Relaxed surfaces of CdGa2SnAs4 (I-42m)

Miller indices refer to the conventional cell with roughly a = 5.9 Å, c = 11.8 Å. A slab's termination, or an adsorbate's site, needn't be the most stable one. Unless it was free, the lattice is the bulk crystal's, which may come from another functional.

A (102) slab (20 As, 5 Cd, 10 Ga and 5 Sn atoms), relaxed in PBEsol:
40
Lattice="5.8602 0 0 0 16.594 0 0 0 22.839" pbc="T T F"
As 1.606 8.211 6.874
As 1.212 4.375 7.045
As 1.458 16.421 7.001
As 1.315 12.496 7.249
Cd 2.509 2.175 7.538
Ga 2.623 6.175 7.784
Sn 2.641 10.338 7.823
Ga 2.632 14.487 7.878
Sn 0.106 0.053 9.218
Cd 0.239 8.306 9.179
As 4.485 2.213 9.254
Ga 0.189 4.151 9.254
As 4.573 6.168 9.261
As 4.543 14.438 9.346
Ga 0.09 12.409 9.416
As 4.533 10.395 9.569
Ga 3.047 2.141 11.265
As 1.549 0.146 11.422
As 1.547 4.109 11.353
Sn 3.079 6.246 11.42
As 1.549 12.346 11.417
Cd 2.956 14.543 11.42
As 1.547 8.384 11.486
Ga 3.047 10.352 11.574
As 4.533 2.098 13.27
Ga 0.09 0.084 13.423
As 4.543 14.649 13.493
As 4.573 6.324 13.578
Ga 0.189 8.342 13.585
As 4.485 10.279 13.585
Sn 0.106 12.439 13.621
Cd 0.239 4.187 13.66
Sn 2.641 2.154 15.016
Ga 2.632 14.6 14.961
Ga 2.623 6.317 15.055
Cd 2.509 10.318 15.301
As 1.315 16.59 15.59
As 1.212 8.118 15.794
As 1.458 12.666 15.838
As 1.606 4.282 15.965

A (110) slab (12 As, 3 Cd, 6 Ga and 3 Sn atoms), relaxed in PBEsol with the first 8 atoms held:
24
Lattice="7.1881 0 0 -2.4106 6.7719 0 0 0 24.7476" pbc="T T F"
Ga 3.594 0 11.342
Ga -1.205 3.386 11.342
As -1.122 5.863 11.334
As 3.678 2.477 11.35
Sn 0 0 13.414
As -0.09 2.609 13.414
Cd 2.389 3.386 13.414
As 2.29 5.981 13.414
As -1.18 5.904 6.755
As 3.551 2.566 7.045
Ga 3.218 0.159 7.698
Ga 5.707 3.687 7.698
Cd -2.252 6.66 9.062
Sn 2.372 3.398 9.248
As -0.09 2.506 9.32
As 2.386 6.016 9.32
As 3.725 2.443 15.502
Ga -1.152 3.376 15.521
As -1.113 5.857 15.496
Ga 1.211 6.725 15.521
Cd 6.838 0.247 17.107
Sn 2.059 3.619 17.06
As -0.244 2.755 17.721
As 2.1 6.078 17.721

A (103) slab (32 As, 8 Cd, 16 Ga and 8 Sn atoms), relaxed in PBEsol:
64
Lattice="5.8602 0 0 0 21.144 0 0 0 27.4031" pbc="T T F"
As 4.18 5.368 7.45
Sn 4.96 2.888 7.907
As 4.18 9.259 8.105
As 2.268 15.162 8.128
As 1.642 19.525 8.116
Ga 5.418 7.186 8.524
Ga 2.873 17.478 8.739
Cd 2.874 0.574 8.857
As 1.45 2.833 9.131
Cd 5.268 11.402 9.075
As 4.121 13.844 9.317
Ga 2.853 4.865 9.476
Ga 0.303 15.272 9.769
As 1.463 6.862 9.97
As 4.856 17.353 10.085
Sn 2.838 9.073 10.342
Sn 0.31 19.571 10.381
As 4.545 0.447 10.868
As 1.369 11.219 10.883
Ga 0.111 2.437 11.195
As 4.415 4.413 11.394
Ga 2.983 13.107 11.389
As 1.545 15.01 11.853
Cd 5.741 6.577 12.033
Cd 3.154 17.066 12.072
As 4.294 8.688 12.521
As 1.68 19.165 12.574
Ga 5.852 10.588 12.881
Ga 3.127 21.137 12.873
As 1.571 1.945 13.126
As 4.39 12.535 13.324
Sn 2.94 4.117 13.512
Sn 0.01 14.635 13.891
As 1.46 6.217 14.079
As 4.501 16.808 14.277
Ga 2.922 8.165 14.522
Ga 0.197 18.759 14.53
As 4.61 20.731 14.829
As 1.364 10.064 14.882
Cd 0.224 1.686 15.331
Cd 2.81 12.175 15.37
As 4.476 3.742 15.55
Ga 0.053 5.645 16.014
As 1.485 14.339 16.009
Ga 3.041 16.315 16.208
As 4.299 7.534 16.52
As 1.615 18.305 16.536
Sn 3.24 20.325 17.022
Sn 5.768 9.679 17.061
As 1.926 1.399 17.318
As 4.393 11.89 17.433
Ga 3.233 3.48 17.634
Ga 5.783 13.887 17.927
As 1.191 4.908 18.086
Cd 2.338 7.35 18.328
As 4.38 15.919 18.272
Cd 5.804 18.178 18.546
Ga 5.803 1.274 18.664
Ga 2.488 11.566 18.879
As 5.198 3.59 19.275
As 1.25 9.493 19.299
As 4.573 20.371 19.287
Sn 2.03 15.865 19.496
As 1.25 13.385 19.953

A (100) slab (16 As, 4 Cd, 8 Ga and 4 Sn atoms), relaxed in PBEsol with the first 16 atoms held:
32
Lattice="5.8602 0 0 0 11.7471 0 0 0 27.5712" pbc="T T F"
As 4.401 1.577 11.591
As 1.471 4.296 11.579
As 4.389 7.451 11.579
As 1.459 10.17 11.591
Cd 0 0 13.05
Ga 2.93 2.937 13.05
Sn 0 5.874 13.05
Ga 2.93 8.81 13.05
As 1.459 1.577 14.509
As 4.389 4.296 14.521
As 1.471 7.451 14.521
As 4.401 10.17 14.509
Sn 2.93 0 15.98
Ga 0 2.937 15.98
Cd 2.93 5.874 15.98
Ga 0 8.81 15.98
Cd 0.163 11.546 8.234
As 1.834 1.624 8.621
As 4.392 9.701 8.577
Ga 0.196 8.577 10.111
Sn 3.129 11.524 10.105
Cd 2.096 6.727 10.316
Ga 0.455 2.419 10.452
As 1.313 4.338 17.382
As 4.55 7.403 17.379
As 4.574 1.482 17.566
As 1.293 10.256 17.562
Ga 3.275 3.395 18.369
Ga 2.591 8.345 18.368
Sn 0.001 5.87 19.029
As 3.721 4.905 20.3
As 2.139 6.842 20.301

A (211) slab (16 As, 4 Cd, 8 Ga and 4 Sn atoms), relaxed in PBEsol with the first 12 atoms held:
32
Lattice="7.1881 0 0 0.0218 10.9705 0 0 0 24.323" pbc="T T F"
Ga 6.005 5.488 10.387
As 3.699 6.333 10.723
Cd 4.799 1.57 11.027
As 2.321 2.289 11.32
Ga 3.616 8.623 11.666
As 1.311 9.462 12.017
Sn 2.411 4.705 12.306
As 7.111 5.437 12.604
Ga 1.205 0.787 12.945
As 6.088 1.632 13.281
Cd 0.022 7.84 13.585
As 4.732 8.56 13.878
As 2.156 3.719 7.281
As 1.107 0.042 7.945
Sn 4.268 2.44 7.868
Ga 3.462 10.939 8.496
As 6.911 6.923 8.598
Cd 2.057 5.829 8.77
Ga 1.199 2.282 9.07
As 6.131 3.226 9.441
Sn 0.194 9.241 9.656
As 4.89 10.034 10.16
Ga 6.056 3.856 14.359
As 3.628 4.851 14.663
Sn 4.859 0.018 14.88
As 2.432 0.903 15.093
Ga 3.046 7.26 15.05
Cd 1.802 3.382 15.802
As 1.009 7.845 16.139
Ga 0.961 10.259 16.071
As 6.602 3.145 16.709
As 6.282 0.662 17.017

A (321) slab (28 As, 7 Cd, 14 Ga and 7 Sn atoms), relaxed in PBEsol with the first 22 atoms held:
56
Lattice="7.1881 0 0 2.4324 17.4294 0 0 0 26.2403" pbc="T T F"
As 4.722 10.634 11
Ga 1.205 2.796 11.215
As 6.088 3.678 11.439
Cd 4.821 13.155 11.617
As 2.343 13.91 11.802
Ga 6.005 6.085 12.02
As 3.699 6.97 12.228
Sn 2.432 16.444 12.422
As 7.133 17.212 12.61
Ga 3.616 9.374 12.825
As 8.499 10.255 13.049
Cd 4.799 2.304 13.227
As 2.321 3.058 13.412
Ga 8.415 12.663 13.63
As 6.11 13.548 13.838
Sn 2.411 5.593 14.032
As 7.111 6.36 14.22
Ga 6.026 15.952 14.435
As 3.721 16.833 14.659
Cd 7.21 8.881 14.837
As 4.732 9.636 15.022
Ga 1.205 1.811 15.24
As 5.493 4.763 7.207
As 3.283 8.151 7.757
As 4.435 0.574 8.296
Ga 5.197 6.907 8.411
Ga 7.283 4.758 8.79
As 8.28 11.252 8.823
Cd 6.786 0.272 9.035
Sn 4.662 3.075 9.157
Ga 3.202 10.051 9.211
As 2.296 4.113 9.5
As 5.875 14.445 9.49
Cd 2.53 6.73 9.899
As 7.044 7.208 10.079
Ga 7.895 13.354 10.067
Ga 6.219 16.702 10.35
As 1.478 0.359 10.681
Sn 7.207 9.826 10.754
As 6.107 2.758 15.483
Sn 4.822 12.122 15.699
As 2.284 12.952 15.872
Ga 6.034 5.185 16.137
Cd 9.153 15.567 16.063
As 3.715 6.007 16.341
Sn 4.382 1.293 16.704
As 6.787 16.159 16.788
Ga 3.863 8.434 16.907
Ga 8.049 11.321 17.045
As 1.487 9.034 17.06
As 2.081 1.987 17.538
Cd 1.925 4.585 17.613
As 5.891 11.759 18.116
As 6.781 5.342 18.449
Sn 7.109 7.918 18.809
As 5.008 9.552 18.828

A (211) slab (16 As, 4 Cd, 8 Ga and 4 Sn atoms), relaxed in PBEsol with the first 12 atoms held:
32
Lattice="7.1881 0 0 0.0218 10.9705 0 0 0 24.2706" pbc="T T F"
Cd 2.411 6.27 10.387
As 7.12 6.99 10.681
Ga 1.205 2.353 11.027
As 6.088 3.191 11.378
Sn 0.022 9.405 11.666
As 4.722 10.137 11.965
Ga 6.005 5.488 12.306
As 3.699 6.333 12.642
Cd 4.799 1.57 12.945
As 2.321 2.289 13.239
Ga 3.616 8.623 13.585
As 1.311 9.462 13.936
As 5.803 4.762 7.478
Ga 0.503 3.194 7.837
As 4.432 0.634 7.931
Cd 6.981 0.659 8.169
As 3.413 7.917 8.544
Ga 5.4 6.7 8.915
Sn 4.675 2.984 9.073
As 2.266 3.889 9.469
Ga 3.735 10.05 9.681
As 1.382 0.017 10.113
Sn 2.395 4.652 14.271
As 7.044 5.485 14.595
Ga 1.48 0.786 14.879
As 6.327 1.488 15.187
Cd 6.713 8.056 15.185
Ga 5.626 3.738 15.562
As 4.318 8.503 16.004
Sn 4.516 0.066 16.252
As 3.447 3.932 16.644
As 2.594 1.629 17.001

A (103) slab (16 As, 4 Cd, 8 Ga and 4 Sn atoms), relaxed in PBEsol with the first 12 atoms held:
32
Lattice="5.8602 0 0 -2.9301 10.572 0 0 0 26.9088" pbc="T T F"
As 1.471 3.61 11.079
Cd 2.93 5.699 11.579
As 1.471 7.789 12.08
Ga 2.93 9.767 12.393
As 4.389 1.164 12.713
Sn 0 3.263 13.207
As -1.471 5.362 13.702
Ga 0 7.331 14.021
As -1.459 9.309 14.334
Cd 2.93 0.827 14.835
As 1.471 2.917 15.336
Ga 2.93 4.895 15.649
As 2.167 3.784 7.47
As 1.391 8.131 7.641
Ga 2.706 6.093 8.213
Cd 2.409 10.391 8.508
As 4.036 2.341 8.619
Ga 0.142 3.853 9.051
As -1.192 5.917 9.584
Sn 0.036 8.184 9.894
As -1.522 10.313 10.362
Ga 2.958 1.696 10.757
As 1.471 6.858 15.978
Sn 3.023 8.897 16.537
As 4.464 0.464 16.902
Ga -0.056 2.485 17.286
As 4.307 4.436 17.672
Cd -0.16 6.655 17.997
Ga 2.553 0.209 18.362
As -1.546 8.689 18.812
Sn 2.003 4.466 18.953
As 1.221 1.996 19.358
